Relaxed structures from a DFT study of the aqueous cleavage of the Si-O bond of SiF3-OB(OH)2 (a cluster model of borosilicate glass) by HF2⁻; 3 further explicit waters

They can include metastable forms and fragments. Learned potentials proposed many of the starting structures.

The reactants' complex (1 B, 5 F, 9 H, 6 O and 1 Si atoms, charge -1, singlet), relaxed in B3LYP-D4 in a continuum of water:
22
pbc="F F F"
O 1.967 -0.188 -1.757
B 0.786 -0.681 -1.308
O 0.614 -2.022 -1.179
O -0.263 0.188 -1.018
Si -1.499 1.015 -0.543
F -1.805 0.915 1.008
F -1.381 2.556 -0.902
F -2.826 0.528 -1.273
F 1.465 -0.023 1.683
F 0.989 2.108 1.013
O -0.463 -1.678 2.47
O -1.679 -2.431 0.16
O 2.088 2.476 -1.371
H 2.014 0.805 -1.72
H -0.259 -2.256 -0.767
H 1.226 1.031 1.351
H -1.045 -1.176 3.061
H 0.237 -1.035 2.194
H -1.306 -2.192 1.049
H -1.988 -3.345 0.247
H 1.662 2.428 -0.478
H 1.467 2.978 -1.921

The products' complex (1 B, 5 F, 9 H, 6 O and 1 Si atoms, charge -1, singlet), relaxed in B3LYP-D4 in a continuum of water:
22
pbc="F F F"
O -1.952 -2.067 0.077
B -1.526 -2.094 1.375
O -1.499 -3.328 1.983
O -1.125 -0.988 2.089
Si -0.78 1.591 -0.918
F -1 1.337 0.762
F -2.04 2.696 -0.985
F -1.866 0.29 -1.201
F 0.351 2.8 -0.588
F -0.467 1.69 -2.567
O 0.594 0.322 -0.835
O 1.635 -0.466 1.47
O 2.615 0.694 -2.511
H -1.921 -1.187 -0.356
H -1.198 -3.288 2.903
H 2.728 1.635 -2.72
H 1.357 0.475 -1.467
H 0.987 0.089 0.059
H -1.188 -0.138 1.6
H 0.825 -0.744 1.943
H 2.006 0.251 2.008
H 3.462 0.427 -2.119

An intermediate (1 B, 5 F, 9 H, 6 O and 1 Si atoms, charge -1, singlet), relaxed in B3LYP-D4 in a continuum of water:
22
pbc="F F F"
O 0.292 -2.111 0.354
B -0.325 -1.502 -0.71
O -0.044 -1.997 -1.955
O -1.163 -0.437 -0.484
Si -1.947 0.738 -1.336
F -1.646 -0.001 -2.843
F -1.122 2.051 -1.843
F -3.547 0.617 -1.626
F -2.307 1.561 0.115
F -0.29 -0.896 2.688
O 1.789 1.616 0.4
O -0.331 1.381 2.002
O 2.879 -0.903 0.254
H 0.04 -1.712 1.219
H -0.515 -1.486 -2.638
H -0.317 0.124 2.394
H 2.201 0.719 0.326
H 1.485 1.829 -0.496
H 0.471 1.5 1.411
H -1.099 1.485 1.398
H 3.413 -1.109 1.037
H 2.083 -1.469 0.334

An intermediate (1 B, 5 F, 9 H, 6 O and 1 Si atoms, charge -1, singlet), relaxed in B3LYP-D4 in a continuum of water:
22
pbc="F F F"
O 0.572 -1.412 -1.991
B 0.092 -1.663 -0.706
O -0.593 -2.835 -0.488
O 0.339 -0.72 0.222
Si -0.122 -0.398 1.851
F -0.975 -1.88 1.981
F 1.261 -1.067 2.524
F -0.745 0.055 3.357
F -1.722 1.513 -1.099
F 0.618 1.146 1.732
O -1.725 0.372 1.139
O 0.32 1.254 -2.253
O 1.955 2.109 -0.405
H 0.334 -2.088 -2.643
H -0.89 -2.855 0.442
H 2.834 1.701 -0.441
H -2.192 0.953 1.76
H -1.694 0.84 0.235
H -0.672 1.386 -1.716
H 0.462 0.269 -2.3
H 1.525 1.727 0.395
H 1.016 1.593 -1.598

An intermediate (1 B, 5 F, 9 H, 6 O and 1 Si atoms, charge -1, singlet), relaxed in B3LYP-D4 in a continuum of water:
22
pbc="F F F"
O -0.092 -2.481 -0.342
B -0.353 -1.424 -1.139
O -0.348 -1.585 -2.493
O -0.661 -0.153 -0.603
Si -0.082 1.535 -1.252
F 1.363 0.794 -1.645
F 0.436 3.031 -1.763
F -0.767 1.138 -2.737
F -1.512 2.149 -0.646
F 0.355 -1.934 2.118
O 0.657 1.812 0.427
O -1.499 -0.219 1.778
O 1.977 -0.011 1.576
H 0.057 -2.282 0.633
H -0.572 -0.756 -2.955
H -2.38 -0.62 1.839
H 0.058 2.189 1.092
H 1.206 1.05 0.882
H -0.85 -0.924 2.075
H -1.045 -0.154 0.366
H 1.384 -0.793 1.797
H 2.668 -0.361 0.993

An intermediate (1 B, 5 F, 9 H, 6 O and 1 Si atoms, charge -1, singlet), relaxed in B3LYP-D4 in a continuum of water:
22
pbc="F F F"
O 0.219 0.089 3.263
B 0.788 -0.624 2.247
O 1.588 -1.698 2.484
O 0.506 -0.209 0.95
Si 1.387 -0.627 -0.77
F 1.656 -2.185 -0.136
F 2.802 -0.088 -0.04
F 2.161 -0.979 -2.209
F -1.553 -0.116 -2.952
F 0.964 0.926 -1.218
O -0.194 -1.168 -1.337
O -2.352 2.058 -1.57
O -1.2 1.689 0.852
H 0.426 -0.265 4.141
H 1.849 -2.129 1.646
H -1.926 1.525 1.473
H -0.916 -0.598 -2.23
H -0.336 -2.124 -1.307
H -1.984 2.844 -2.002
H -2.074 1.302 -2.137
H -0.182 0.555 0.889
H -1.629 1.822 -0.036

An intermediate (1 B, 5 F, 9 H, 6 O and 1 Si atoms, charge -1, singlet), relaxed in B3LYP-D4 in a continuum of water:
22
pbc="F F F"
O 1.45 -2.492 -0.198
B 0.293 -1.749 -0.118
O -0.701 -2.192 0.767
O 0.033 -0.631 -0.805
Si 0.958 0.47 -1.804
F 0.293 -0.194 -3.217
F 1.656 1.174 -0.377
F 1.832 1.595 -2.733
F 2.296 -0.62 -1.893
F -0.345 1.603 -1.701
O 0.703 1.179 2.098
O -2.477 1.276 -0.141
O -1.557 0.035 1.878
H 2.049 -2.05 -0.833
H -0.455 -2.981 1.274
H -0.638 0.493 2.031
H 1.078 1.16 1.183
H 1.331 0.684 2.648
H -2.797 2.168 0.064
H -1.693 1.402 -0.732
H -1.331 -0.882 1.528
H -1.98 0.55 1.082

An intermediate (1 B, 5 F, 9 H, 6 O and 1 Si atoms, charge -1, singlet), relaxed in B3LYP-D4 in a continuum of water:
22
pbc="F F F"
O 1.884 -2.14 0.185
B 0.621 -1.689 0.401
O -0.076 -2.001 1.531
O -0.028 -0.887 -0.537
Si 0.66 0.141 -2.051
F -0.439 -0.699 -3
F 1.727 0.865 -0.934
F 1.267 1.025 -3.329
F 1.8 -1.106 -2.258
F -0.508 1.279 -1.661
O 0.941 1.526 1.604
O -1.78 1.72 1.758
O -2.42 -0.305 0.11
H 2.199 -1.878 -0.704
H 0.414 -2.582 2.133
H -2.801 -1.016 0.647
H 1.241 1.337 0.689
H 1.415 2.33 1.865
H -0.791 1.707 1.695
H -2.046 2.583 1.407
H -1.008 -0.664 -0.29
H -2.272 0.454 0.741
